Relaxed point defects in YWN3 (C2/c)

Each is one defect in a periodic cell, named by the atoms that it adds and removes. Nearby atoms may have rearranged, and its site needn't be the most stable one. Unless it was free, the lattice is the bulk crystal's, which may come from another functional.

Y in place of one N atom (N35W12Y13, charge -1, atomic moments summing to 0.9 μB), loosely relaxed in r2SCAN:
60
Lattice="0 -9.4884 0 -8.7436 0 -5.8023 7.7511 -4.7442 -5.8235" pbc="T T T"
N -0.06 -5.784 -10.785
N 0.184 -12.072 -10.674
Y -1.559 -7.371 -10.171
Y -1.556 -4.027 -10.192
N -3.11 -11.848 -9.676
N -3.045 -5.736 -9.621
Y -1.035 -10.551 -9.338
N 1.631 -4.752 -8.399
N -3.915 -9.521 -8.342
N -1.101 -7.007 -7.937
N -1.279 -3.471 -7.858
N 4.58 -11.757 -7.798
N 4.243 -8.449 -7.728
Y 2.767 -10.332 -7.355
W -5.863 -3.884 -7.433
W 5.117 -13.383 -7.296
Y 2.721 -6.714 -7.262
Y -2.693 -5.52 -7.277
W 0.436 -3.832 -7.196
W -5.066 -8.593 -7.134
W -0.501 -8.513 -7.142
Y -2.946 -11.298 -6.947
N 1.135 -11.754 -6.743
N 1.321 -8.503 -6.732
N -4.316 -7.021 -6.743
N -4.183 -3.767 -6.643
N -7.109 -4.865 -6.38
N 3.83 -4.719 -6.129
N -1.762 -9.298 -5.863
N -4.849 -9.507 -5.478
N 0.547 -4.686 -5.518
N 6.191 -9.426 -5.287
N 3.103 -10.532 -4.996
W -6.416 -5.918 -4.963
N -2.313 -5.734 -4.989
N 3.332 -7.216 -4.931
N -2.161 -2.444 -4.865
W 3.97 -5.604 -4.488
Y 1.644 -8.637 -4.387
Y -3.496 -7.629 -4.406
Y 1.678 -2.766 -4.418
W -1.5 -10.337 -4.341
W 4.781 -10.303 -4.252
W -0.636 -5.554 -4.273
Y -3.734 -3.906 -4.266
W -6.102 -0.841 -4.257
N 0.275 -10.506 -3.795
N -0.023 -7.183 -3.799
N -4.959 -5.874 -3.814
N -5.421 -2.421 -3.78
N 2.772 -4.67 -3.333
N -2.732 -9.561 -3.093
N -0.672 -4.731 -2.58
N 1.952 -8.404 -2.011
N 2.271 -2.248 -2.035
Y 0.374 -6.726 -1.531
Y 0.585 -0.84 -1.474
W -1.782 -3.883 -1.255
N -1.104 -2.271 -0.895
N -0.896 -8.514 -0.837

Y in place of one W atom (N36W11Y13, charge -3), loosely relaxed in r2SCAN:
60
Lattice="0 -9.4884 0 -8.7436 0 -5.8023 7.7511 -4.7442 -5.8235" pbc="T T T"
N -0.118 -5.863 -10.721
Y -1.469 -13.363 -10.219
Y 0.776 -10.369 -10.137
Y -1.594 -7.533 -10.101
N -3.211 -11.943 -9.618
N -3.037 -5.815 -9.595
N -0.767 -9.383 -8.842
N -3.841 -9.515 -8.357
N 1.671 -4.777 -8.378
N 4.293 -8.378 -7.811
N -0.964 -6.859 -7.77
N -1.24 -3.653 -7.828
N 4.609 -11.783 -7.746
W 5.151 -13.432 -7.368
W -5.862 -3.882 -7.401
Y -2.669 -11.391 -7.25
Y 2.91 -10.327 -7.306
W -0.442 -8.512 -7.285
Y 2.766 -6.719 -7.271
Y -2.716 -5.511 -7.282
W 0.48 -3.87 -7.17
W -5.034 -8.625 -7.144
N 1.175 -11.768 -6.763
N 1.37 -8.495 -6.753
N -4.346 -7.027 -6.732
N -4.119 -3.679 -6.68
N -7.085 -4.72 -6.324
N 3.9 -4.789 -6.157
N -1.659 -9.38 -6.032
N -4.945 -9.508 -5.485
N 6.037 -9.464 -5.463
N 0.592 -4.694 -5.472
N -7.62 -7.449 -5.131
N -2.312 -5.766 -4.982
N -2.098 -2.45 -4.953
N 3.132 -10.552 -4.913
N 3.338 -7.241 -4.938
W 4.001 -5.638 -4.483
W -1.5 -10.34 -4.432
Y 1.67 -8.683 -4.406
Y -3.744 -7.479 -4.352
Y 1.698 -2.789 -4.365
W -0.621 -5.609 -4.272
Y -3.796 -3.938 -4.346
W 4.845 -10.357 -4.24
W -6.157 -0.865 -4.248
N 0.005 -7.229 -3.863
N 0.24 -10.525 -3.796
N -5.481 -2.456 -3.796
N -4.915 -5.774 -3.679
N 2.812 -4.733 -3.302
N -2.76 -9.547 -3.217
N -0.607 -4.764 -2.595
N 2.027 -8.485 -2.102
N 2.236 -2.269 -2.099
Y 0.626 -6.758 -1.381
Y 0.612 -0.865 -1.438
W -1.75 -3.877 -1.327
N -0.878 -8.567 -0.945
N -1.071 -2.291 -0.879

Y in place of one W atom (N36W11Y13, charge -2, atomic moments summing to 0.7 μB), loosely relaxed in r2SCAN:
60
Lattice="0 -9.4884 0 -8.7436 0 -5.8023 7.7511 -4.7442 -5.8235" pbc="T T T"
N -0.124 -5.826 -10.722
Y -1.588 -3.955 -10.198
Y 0.825 -10.385 -10.134
Y -1.574 -7.548 -10.105
N -3.213 -11.947 -9.625
N -3.029 -5.819 -9.595
N -0.733 -9.414 -8.851
N -3.852 -9.513 -8.362
N 1.676 -4.78 -8.376
N -1.24 -3.657 -7.856
N 4.612 -11.78 -7.757
N 4.292 -8.374 -7.811
N -0.964 -6.884 -7.783
W 5.151 -13.424 -7.362
W -5.87 -3.898 -7.393
Y -2.667 -11.398 -7.251
Y 2.914 -10.321 -7.3
W -0.431 -8.531 -7.288
Y 2.764 -6.716 -7.262
Y -2.709 -5.523 -7.273
W 0.48 -3.866 -7.179
W -5.036 -8.621 -7.136
N 1.173 -11.762 -6.784
N 1.374 -8.493 -6.733
N -4.342 -7.031 -6.712
N -4.125 -3.688 -6.685
N -7.096 -4.767 -6.324
N 3.901 -4.775 -6.144
N -1.66 -9.369 -6.027
N -4.955 -9.474 -5.461
N 6.051 -9.476 -5.475
N 0.598 -4.684 -5.483
N -7.591 -7.512 -5.122
N -2.306 -5.758 -4.987
N -2.089 -2.451 -4.964
N 3.136 -10.545 -4.913
N 3.345 -7.242 -4.933
W 4 -5.637 -4.479
W -1.495 -10.341 -4.435
Y 1.673 -8.673 -4.391
Y -3.707 -7.487 -4.353
Y 1.7 -2.788 -4.366
W -0.618 -5.587 -4.286
Y -3.785 -3.925 -4.349
W 4.847 -10.353 -4.247
W -6.158 -0.871 -4.238
N 0.246 -10.517 -3.8
N 0.018 -7.2 -3.847
N -5.493 -2.467 -3.801
N -4.911 -5.769 -3.689
N 2.809 -4.738 -3.296
N -2.743 -9.552 -3.205
N -0.603 -4.737 -2.612
N 2.223 -2.284 -2.081
N 2 -8.446 -2.045
Y 0.557 -6.699 -1.481
Y 0.594 -0.871 -1.451
W -1.753 -3.865 -1.33
N -0.877 -8.537 -0.927
N -1.084 -2.281 -0.867

W in place of one N atom (N35W13Y12, charge +1), loosely relaxed in r2SCAN:
60
Lattice="0 -9.4884 0 -8.7436 0 -5.8023 7.7511 -4.7442 -5.8235" pbc="T T T"
N -0.085 -5.867 -10.801
N 0.088 -12.004 -10.417
Y -1.562 -4.109 -10.339
Y -1.478 -7.602 -10.153
N -2.977 -5.801 -9.622
N -2.638 -11.697 -9.14
N -0.085 -9.464 -9.052
W -0.72 -11.407 -8.53
N -4.077 -9.397 -8.492
N 1.632 -4.827 -8.437
N 4.48 -11.824 -7.893
N -1.12 -7.227 -7.864
N 4.188 -8.524 -7.779
W 5.102 -13.402 -7.351
W -5.832 -3.947 -7.37
Y 2.76 -10.405 -7.313
W -0.424 -8.761 -7.262
Y 2.747 -6.766 -7.26
Y -2.656 -5.597 -7.277
W 0.455 -3.917 -7.288
W -5.13 -8.534 -7.174
N 0.668 -11.516 -7.066
Y -3.263 -11.091 -6.879
N -4.356 -6.987 -6.713
N -4.131 -3.777 -6.664
N 1.319 -8.498 -6.624
N -7.126 -4.824 -6.252
N 3.894 -4.736 -6.099
N -1.761 -9.271 -5.869
N -4.88 -9.559 -5.558
N 0.56 -4.529 -5.485
N 6.13 -9.503 -5.436
N 3.345 -10.832 -5.004
N 3.39 -7.254 -4.959
N -2.287 -5.797 -4.995
N -2.165 -2.431 -4.9
Y -3.566 -7.641 -4.458
W 4.026 -5.662 -4.474
W -6.781 -5.608 -4.544
W -1.469 -10.36 -4.38
Y 1.715 -8.643 -4.324
W -0.595 -5.517 -4.309
Y -3.708 -3.978 -4.319
Y 1.737 -2.831 -4.311
W -6.11 -0.915 -4.309
W 4.984 -10.428 -4.233
N -5.081 -5.859 -3.906
N 0.321 -10.538 -3.824
N 0.128 -7.089 -3.832
N -5.435 -2.498 -3.845
N 2.831 -4.782 -3.248
N -2.704 -9.601 -3.134
N -0.672 -4.707 -2.603
N 1.865 -8.396 -1.959
N 2.314 -2.309 -2.025
Y 0.419 -6.658 -1.503
Y 0.567 -0.911 -1.505
W -1.827 -3.891 -1.312
N -0.907 -8.464 -0.887
N -1.189 -2.28 -0.898

W in place of one N atom (N35W13Y12, charge +3), loosely relaxed in r2SCAN:
60
Lattice="0 -9.4884 0 -8.7436 0 -5.8023 7.7511 -4.7442 -5.8235" pbc="T T T"
N -0.129 -5.806 -10.754
W 0.908 -10.413 -10.28
Y -1.644 -4.036 -10.303
N 0.073 -12.091 -10.094
Y -1.545 -7.528 -10.13
N -3 -5.766 -9.585
N -2.693 -11.659 -9.053
N -0.13 -9.365 -9.083
N -4.033 -9.252 -8.51
N 1.741 -4.764 -8.452
W -0.744 -11.296 -8.33
N 4.527 -11.821 -7.861
N 4.224 -8.513 -7.772
N -1.08 -7.11 -7.785
W 5.176 -13.423 -7.452
W -5.881 -4.056 -7.353
W -0.285 -8.648 -7.327
Y 2.81 -6.72 -7.281
W 0.485 -3.86 -7.347
Y 2.864 -10.388 -7.215
W -5.146 -8.482 -7.175
Y -2.717 -5.621 -7.249
N 0.818 -11.504 -7.027
Y -3.542 -11.21 -6.823
N 1.403 -8.436 -6.614
N -4.472 -6.92 -6.635
N -4.194 -3.871 -6.622
N -1.557 -9.901 -6.457
N -7.125 -5.013 -6.218
N 3.979 -4.79 -6.189
N -4.904 -9.554 -5.61
N 0.484 -4.521 -5.592
N 6.134 -9.508 -5.448
N 3.426 -7.254 -4.954
N -2.342 -5.818 -4.961
N 3.379 -10.802 -4.911
N -2.226 -2.48 -4.777
W -1.398 -10.427 -4.578
W 4.034 -5.646 -4.508
Y -3.73 -7.572 -4.386
W -0.627 -5.518 -4.356
Y 1.749 -8.635 -4.315
Y -3.779 -4.023 -4.262
Y 1.742 -2.854 -4.317
W -6.139 -0.877 -4.308
W 5.009 -10.358 -4.173
N 0.325 -10.589 -3.861
N 0.108 -7.094 -3.91
N -5.464 -2.466 -3.879
N -5.159 -5.845 -3.784
N -2.519 -9.417 -3.375
N 2.807 -4.789 -3.285
N -0.643 -4.701 -2.652
N 1.859 -8.389 -1.97
N 2.318 -2.381 -1.94
Y 0.369 -6.671 -1.598
Y 0.562 -0.918 -1.498
W -1.79 -3.887 -1.328
N -0.882 -8.463 -0.886
N -1.177 -2.275 -0.885

W in place of one N atom (N35W13Y12, charge +5), loosely relaxed in r2SCAN:
60
Lattice="0 -9.4884 0 -8.7436 0 -5.8023 7.7511 -4.7442 -5.8235" pbc="T T T"
N -0.12 -5.766 -10.762
W 0.891 -10.293 -10.277
Y -1.646 -4.008 -10.28
Y -1.563 -7.478 -10.198
N -0.064 -11.901 -10.148
N -2.992 -5.777 -9.581
N -2.66 -11.588 -9.009
N -0.17 -9.268 -9.016
N -4.053 -9.208 -8.537
W -0.808 -11.099 -8.361
N 1.791 -4.822 -8.445
N 4.507 -11.841 -7.868
N 4.233 -8.565 -7.777
N -0.825 -6.783 -7.674
W 5.173 -13.434 -7.442
N 0.659 -11.754 -7.256
W -0.267 -8.46 -7.273
Y 2.872 -6.749 -7.268
W 0.499 -4.094 -7.307
W -5.862 -4.03 -7.338
Y 2.869 -10.416 -7.241
W -5.165 -8.484 -7.173
Y -2.802 -5.658 -7.245
Y -3.553 -11.198 -6.8
N 1.427 -8.5 -6.62
N -4.539 -6.915 -6.602
N -4.169 -3.871 -6.619
N -1.531 -9.812 -6.504
N -7.156 -4.917 -6.201
N 3.977 -4.796 -6.172
N -4.892 -9.571 -5.614
N 0.57 -4.651 -5.565
N 6.116 -9.524 -5.44
N 3.43 -7.265 -4.962
N -2.345 -5.855 -4.96
N 3.361 -10.819 -4.925
N -2.198 -2.448 -4.859
W -1.385 -10.397 -4.603
W 4.033 -5.66 -4.5
Y -3.768 -7.585 -4.359
Y 1.784 -8.673 -4.29
W -0.63 -5.609 -4.34
Y -3.727 -4.029 -4.275
Y 1.769 -2.899 -4.251
W -6.123 -0.918 -4.326
W 4.98 -10.343 -4.182
N 0.333 -10.618 -3.903
N 0.072 -7.189 -3.89
N -5.478 -2.523 -3.93
N -5.193 -5.821 -3.779
N -2.508 -9.452 -3.358
N 2.827 -4.816 -3.241
N -0.637 -4.741 -2.665
N 1.842 -8.415 -1.957
N 2.347 -2.359 -1.956
Y 0.391 -6.687 -1.552
Y 0.54 -0.923 -1.515
W -1.779 -3.93 -1.338
N -0.894 -8.468 -0.864
N -1.17 -2.317 -0.886

W in place of one N atom (N35W13Y12, charge +7), loosely relaxed in r2SCAN:
60
Lattice="0 -9.4884 0 -8.7436 0 -5.8023 7.7511 -4.7442 -5.8235" pbc="T T T"
N -0.094 -5.696 -10.694
Y -1.661 -13.451 -10.293
N -0.293 -11.621 -10.333
Y -1.577 -7.45 -10.303
W 0.868 -10.165 -10.234
N -2.963 -5.776 -9.547
N -2.775 -11.494 -9.071
N -0.203 -9.172 -8.944
N -4.029 -9.078 -8.508
W -0.974 -11.079 -8.415
N 1.867 -4.958 -8.329
N 4.593 -11.816 -7.868
N 4.338 -8.579 -7.849
N -0.583 -3.274 -7.737
N -0.661 -6.523 -7.489
W 5.23 -13.422 -7.423
Y 3.147 -6.741 -7.262
W 0.323 -4.878 -7.301
W -5.828 -3.971 -7.318
Y 3.056 -10.345 -7.247
W -0.221 -8.403 -7.214
Y -2.953 -5.697 -7.221
W -5.18 -8.438 -7.137
Y -3.587 -11.155 -6.803
N 1.466 -8.524 -6.671
N -4.113 -3.852 -6.644
N -1.45 -9.785 -6.517
N -4.658 -6.855 -6.494
N 4.062 -4.76 -6.103
N -7.14 -4.729 -6.136
N -4.884 -9.547 -5.587
N 6.107 -9.477 -5.489
N 0.742 -4.704 -5.534
N 3.478 -7.262 -4.996
N -2.312 -5.833 -4.973
N 3.32 -10.715 -4.917
N -2.183 -2.42 -4.86
W -1.366 -10.383 -4.579
W 4.055 -5.654 -4.46
Y 1.817 -8.666 -4.269
Y -3.767 -7.564 -4.302
W -0.58 -5.658 -4.335
Y -3.695 -4.037 -4.327
W -6.077 -0.94 -4.309
W 4.935 -10.204 -4.201
Y 1.832 -2.893 -4.219
N -5.491 -2.587 -4.056
N 0.03 -7.277 -3.956
N 0.35 -10.638 -3.898
N -5.244 -5.828 -3.693
N -2.522 -9.486 -3.312
N 2.851 -4.83 -3.185
N -0.518 -4.788 -2.662
N 1.845 -8.388 -1.956
N 2.465 -2.281 -1.972
Y 0.595 -0.889 -1.513
Y 0.451 -6.646 -1.424
W -1.681 -3.927 -1.395
N -0.834 -8.486 -0.876
N -1.111 -2.301 -0.924

W in place of one N atom (N35W13Y12, charge -1), loosely relaxed in r2SCAN:
60
Lattice="0 -9.4884 0 -8.7436 0 -5.8023 7.7511 -4.7442 -5.8235" pbc="T T T"
N -0.08 -5.892 -10.783
N 0.092 -12.007 -10.436
Y -1.549 -4.109 -10.314
Y -1.513 -7.628 -10.175
N -2.989 -5.808 -9.636
N -2.634 -11.75 -9.139
N -0.124 -9.43 -9.092
W -0.707 -11.417 -8.531
N -4.086 -9.407 -8.472
N 1.601 -4.865 -8.413
N 4.487 -11.818 -7.9
N -1.143 -7.218 -7.865
N 4.188 -8.519 -7.768
W 5.106 -13.396 -7.352
W -5.835 -3.943 -7.359
Y 2.771 -10.4 -7.306
W -0.443 -8.764 -7.283
Y 2.735 -6.771 -7.262
Y -2.643 -5.576 -7.277
W 0.408 -3.916 -7.271
W -5.124 -8.538 -7.168
N 0.739 -11.545 -7.082
Y -3.273 -11.087 -6.881
N -4.347 -6.975 -6.7
N 1.305 -8.51 -6.639
N -4.139 -3.773 -6.643
N -7.133 -4.816 -6.256
N 3.893 -4.72 -6.103
N -1.755 -9.258 -5.859
N -4.868 -9.556 -5.537
N 6.12 -9.547 -5.476
N 0.656 -4.554 -5.458
N 3.308 -10.784 -5.008
N 3.369 -7.238 -4.969
N -2.302 -5.789 -4.989
N -2.162 -2.426 -4.89
Y -3.56 -7.625 -4.482
W -6.789 -5.615 -4.542
W 4.019 -5.65 -4.478
W -1.467 -10.352 -4.378
Y 1.709 -8.644 -4.321
W -0.574 -5.511 -4.341
Y -3.69 -3.99 -4.297
Y 1.741 -2.818 -4.322
W -6.104 -0.922 -4.29
W 4.974 -10.452 -4.228
N -5.089 -5.855 -3.894
N 0.321 -10.533 -3.817
N 0.109 -7.111 -3.832
N -5.418 -2.508 -3.839
N 2.842 -4.77 -3.243
N -2.702 -9.592 -3.137
N -0.656 -4.689 -2.655
N 1.862 -8.387 -1.953
N 2.32 -2.3 -2.02
Y 0.389 -6.645 -1.533
Y 0.574 -0.907 -1.484
W -1.808 -3.892 -1.315
N -0.912 -8.46 -0.882
N -1.152 -2.274 -0.888

W in place of one N atom (N35W13Y12, charge -3), loosely relaxed in r2SCAN:
60
Lattice="0 -9.4884 0 -8.7436 0 -5.8023 7.7511 -4.7442 -5.8235" pbc="T T T"
N -0.019 -5.731 -10.822
Y -1.553 -7.242 -10.217
Y -1.254 -13.181 -10.125
N -2.999 -5.56 -9.675
W -1.222 -10.104 -9.566
N -2.821 -11.611 -9.461
N 1.648 -4.773 -8.358
N -4.181 -9.524 -8.23
N -1.163 -7.114 -7.942
N 4.498 -11.749 -7.795
N 4.229 -8.48 -7.737
N -1.241 -3.768 -7.704
W -0.473 -8.741 -7.499
W -5.856 -3.945 -7.398
W 5.142 -13.34 -7.321
Y 2.667 -10.362 -7.336
Y 2.729 -6.761 -7.275
Y -2.693 -5.559 -7.318
Y -2.706 -11.353 -7.127
W 0.471 -3.935 -7.075
W -5.261 -8.55 -6.953
N 1.309 -8.52 -6.83
N -4.398 -7.008 -6.747
N -4.158 -3.716 -6.672
N 1.1 -11.824 -6.618
N -6.98 -4.992 -6.345
N 3.845 -4.737 -6.201
N -1.613 -9.478 -6.072
N -4.757 -9.514 -5.376
N 0.58 -4.764 -5.372
N -7.002 -7.699 -5.297
N 6.112 -9.242 -5.189
N 3.122 -10.592 -4.953
N -2.376 -5.769 -4.969
N 3.374 -7.211 -4.927
N -2.142 -2.475 -4.833
W -6.784 -5.958 -4.665
Y 1.632 -8.653 -4.458
W 4.015 -5.57 -4.53
W -1.484 -10.337 -4.431
Y -3.708 -7.529 -4.337
Y -3.825 -3.921 -4.339
Y 1.68 -2.78 -4.333
W -0.696 -5.591 -4.218
W -6.083 -0.819 -4.241
W 4.754 -10.217 -4.123
N 0.259 -10.502 -3.822
N -0.054 -7.214 -3.821
N -5.117 -5.788 -3.763
N -5.426 -2.414 -3.768
N 2.827 -4.681 -3.338
N -2.632 -9.443 -3.168
N -0.693 -4.807 -2.492
N 1.888 -8.476 -2.162
N 2.105 -2.355 -1.979
Y 0.548 -6.763 -1.553
Y 0.529 -0.813 -1.501
W -1.819 -3.88 -1.221
N -1.169 -2.232 -0.99
N -0.906 -8.386 -0.784

W in place of one N atom (N35W13Y12, charge +2, atomic moments summing to 0.8 μB), loosely relaxed in r2SCAN:
60
Lattice="0 -9.4884 0 -8.7436 0 -5.8023 7.7511 -4.7442 -5.8235" pbc="T T T"
N -0.09 -5.866 -10.791
N 0.081 -12.029 -10.369
Y -1.582 -4.128 -10.356
W 0.945 -10.352 -10.337
Y -1.491 -7.597 -10.145
N -2.983 -5.807 -9.608
N -2.67 -11.73 -9.144
N -0.131 -9.428 -9.06
W -0.738 -11.434 -8.54
N -4.031 -9.346 -8.498
N 1.655 -4.806 -8.442
N 4.492 -11.823 -7.889
N 4.2 -8.518 -7.776
N -1.067 -7.167 -7.839
W 5.114 -13.407 -7.363
W -5.838 -3.98 -7.359
Y 2.789 -10.401 -7.295
W -0.382 -8.717 -7.28
Y 2.777 -6.746 -7.265
Y -2.673 -5.606 -7.271
W 0.446 -3.905 -7.311
W -5.124 -8.52 -7.174
N 0.699 -11.51 -7.101
Y -3.339 -11.139 -6.84
N -4.407 -6.958 -6.69
N 1.343 -8.476 -6.632
N -4.14 -3.808 -6.649
N -7.131 -4.863 -6.235
N 3.912 -4.739 -6.099
N -1.724 -9.328 -5.944
N -4.888 -9.568 -5.588
N 0.533 -4.514 -5.512
N 6.126 -9.515 -5.435
N 3.363 -10.813 -4.973
N 3.395 -7.257 -4.958
N -2.297 -5.803 -4.988
N -2.193 -2.427 -4.91
W 4.025 -5.665 -4.47
W -1.453 -10.364 -4.414
Y -3.593 -7.624 -4.435
Y 1.709 -8.636 -4.325
W -0.6 -5.514 -4.319
Y -3.713 -3.99 -4.3
Y 1.749 -2.841 -4.308
W -6.115 -0.909 -4.309
W 4.993 -10.412 -4.206
N -5.11 -5.848 -3.875
N -5.443 -2.491 -3.86
N 0.324 -10.553 -3.834
N 0.119 -7.088 -3.844
N -2.678 -9.576 -3.167
N 2.818 -4.793 -3.247
N -0.665 -4.705 -2.612
N 1.877 -8.395 -1.963
N 2.332 -2.331 -2.006
Y 0.411 -6.664 -1.518
Y 0.575 -0.92 -1.508
W -1.817 -3.892 -1.312
N -0.899 -8.469 -0.897
N -1.181 -2.284 -0.887

W in place of one N atom (N35W13Y12, charge +4, atomic moments summing to 0.9 μB), loosely relaxed in r2SCAN:
60
Lattice="0 -9.4884 0 -8.7436 0 -5.8023 7.7511 -4.7442 -5.8235" pbc="T T T"
N -0.121 -5.796 -10.76
W 0.916 -10.377 -10.293
Y -1.626 -4.04 -10.298
N 0.033 -12.029 -10.105
Y -1.552 -7.51 -10.142
N -2.997 -5.761 -9.588
N -0.127 -9.356 -9.055
N -2.67 -11.629 -9.017
N -4.05 -9.243 -8.517
N 1.768 -4.768 -8.457
W -0.798 -11.208 -8.371
N 4.522 -11.826 -7.863
N 4.227 -8.528 -7.774
N -1.038 -7.038 -7.783
W 5.176 -13.425 -7.447
W -0.285 -8.595 -7.309
Y 2.833 -6.726 -7.273
W -5.873 -4.04 -7.345
W 0.533 -3.907 -7.321
Y 2.869 -10.391 -7.228
W -5.162 -8.482 -7.177
Y -2.772 -5.651 -7.25
N 0.775 -11.571 -7.118
Y -3.55 -11.204 -6.801
N 1.408 -8.448 -6.612
N -4.509 -6.918 -6.619
N -4.185 -3.874 -6.618
N -1.554 -9.879 -6.471
N -7.143 -4.974 -6.215
N 3.973 -4.789 -6.186
N -4.898 -9.565 -5.617
N 0.518 -4.568 -5.593
N 6.114 -9.513 -5.435
N 3.431 -7.256 -4.951
N -2.337 -5.833 -4.969
N 3.373 -10.818 -4.92
N -2.212 -2.472 -4.805
W -1.392 -10.421 -4.583
W 4.032 -5.646 -4.507
Y -3.739 -7.58 -4.373
W -0.626 -5.548 -4.352
Y 1.76 -8.643 -4.309
Y -3.754 -4.026 -4.266
Y 1.756 -2.872 -4.273
W -6.128 -0.891 -4.313
W 4.99 -10.357 -4.175
N 0.331 -10.601 -3.876
N 0.095 -7.124 -3.903
N -5.462 -2.482 -3.892
N -5.161 -5.838 -3.786
N -2.513 -9.43 -3.366
N 2.815 -4.798 -3.263
N -0.646 -4.708 -2.662
N 1.845 -8.402 -1.966
N 2.332 -2.365 -1.943
Y 0.373 -6.675 -1.59
Y 0.549 -0.925 -1.507
W -1.787 -3.901 -1.328
N -0.886 -8.462 -0.871
N -1.179 -2.29 -0.881

W in place of one N atom (N35W13Y12, charge +6, atomic moments summing to 0.9 μB), loosely relaxed in r2SCAN:
60
Lattice="0 -9.4884 0 -8.7436 0 -5.8023 7.7511 -4.7442 -5.8235" pbc="T T T"
N -0.093 -5.716 -10.7
N -0.295 -11.597 -10.367
Y -1.573 -7.451 -10.279
Y -1.636 -13.432 -10.248
W 0.878 -10.156 -10.239
N -2.963 -5.773 -9.553
N -2.806 -11.555 -9.101
N -0.168 -9.121 -8.966
N -4.045 -9.134 -8.52
W -0.954 -11.02 -8.432
N 1.84 -4.942 -8.354
N 4.586 -11.822 -7.863
N 4.325 -8.576 -7.836
N -0.556 -3.204 -7.752
N -0.657 -6.547 -7.477
W 5.23 -13.427 -7.421
Y 3.028 -10.352 -7.259
Y 3.1 -6.745 -7.274
W 0.296 -4.836 -7.294
W -5.823 -3.978 -7.329
W -0.193 -8.388 -7.218
Y -2.905 -5.694 -7.223
W -5.166 -8.463 -7.136
Y -3.566 -11.17 -6.831
N 1.492 -8.531 -6.655
N -4.113 -3.856 -6.639
N -1.443 -9.781 -6.537
N -4.616 -6.878 -6.522
N -7.129 -4.734 -6.151
N 4.043 -4.77 -6.125
N -4.874 -9.553 -5.58
N 6.11 -9.488 -5.468
N 0.677 -4.653 -5.5
N 3.471 -7.256 -4.988
N -2.32 -5.839 -4.953
N 3.294 -10.731 -4.942
N -2.182 -2.414 -4.871
W -1.367 -10.372 -4.6
W 4.056 -5.65 -4.47
Y 1.822 -8.67 -4.263
Y -3.763 -7.572 -4.316
W -0.589 -5.646 -4.315
Y -3.691 -4.034 -4.318
W -6.076 -0.944 -4.309
W 4.924 -10.257 -4.208
Y 1.812 -2.898 -4.22
N -5.47 -2.582 -4.01
N 0.342 -10.631 -3.9
N 0.053 -7.259 -3.937
N -5.229 -5.836 -3.716
N -2.51 -9.476 -3.32
N 2.851 -4.824 -3.202
N -0.536 -4.797 -2.63
N 2.459 -2.288 -1.968
N 1.851 -8.392 -1.938
Y 0.589 -0.889 -1.503
Y 0.446 -6.655 -1.403
W -1.696 -3.935 -1.369
N -0.841 -8.496 -0.857
N -1.116 -2.307 -0.911

W in place of one N atom (N35W13Y12, charge +8, atomic moments summing to 0.9 μB), relaxed in r2SCAN:
60
Lattice="0 -9.4884 0 -8.7436 0 -5.8023 7.7511 -4.7442 -5.8235" pbc="T T T"
N -0.113 -5.708 -10.689
Y -1.612 -7.46 -10.283
Y -1.664 -3.988 -10.313
N -0.218 -11.649 -10.168
W 0.877 -10.161 -10.222
N -2.969 -5.757 -9.55
N -2.77 -11.496 -9.021
N -0.232 -9.204 -8.947
N -3.989 -9.031 -8.533
W -1.032 -11.142 -8.353
N 1.839 -4.934 -8.337
N 4.612 -11.799 -7.885
N 4.357 -8.563 -7.851
N -0.724 -3.356 -7.703
N -0.668 -6.553 -7.51
W 5.251 -13.4 -7.43
Y 3.182 -6.709 -7.291
W 0.302 -4.901 -7.305
W -5.837 -4.004 -7.313
Y 3.086 -10.328 -7.237
W -0.203 -8.402 -7.232
Y -2.95 -5.696 -7.228
W -5.168 -8.425 -7.149
Y -3.669 -11.176 -6.738
N 1.482 -8.509 -6.693
N -4.128 -3.867 -6.636
N -1.373 -9.827 -6.549
N -4.684 -6.834 -6.501
N -7.148 -4.78 -6.128
N 4.083 -4.731 -6.105
N -4.915 -9.513 -5.583
N 0.745 -4.701 -5.552
N 6.094 -9.489 -5.487
N 3.488 -7.246 -5.022
N -2.307 -5.844 -4.983
N 3.315 -10.685 -4.895
N -2.199 -2.403 -4.875
W -1.359 -10.378 -4.579
W 4.05 -5.641 -4.467
W -0.579 -5.643 -4.351
Y 1.827 -8.649 -4.287
Y -3.783 -7.558 -4.308
Y -3.679 -4.045 -4.317
W -6.095 -0.926 -4.315
W 4.933 -10.193 -4.189
Y 1.832 -2.9 -4.217
N -5.475 -2.566 -4.081
N 0.342 -10.651 -3.895
N 0.044 -7.255 -3.94
N -5.229 -5.79 -3.691
N -2.515 -9.474 -3.318
N 2.835 -4.839 -3.19
N -0.509 -4.766 -2.687
N 1.865 -8.399 -1.982
N 2.474 -2.306 -1.951
Y 0.471 -6.658 -1.512
Y 0.61 -0.896 -1.511
W -1.667 -3.93 -1.398
N -0.809 -8.463 -0.885
N -1.112 -2.303 -0.916
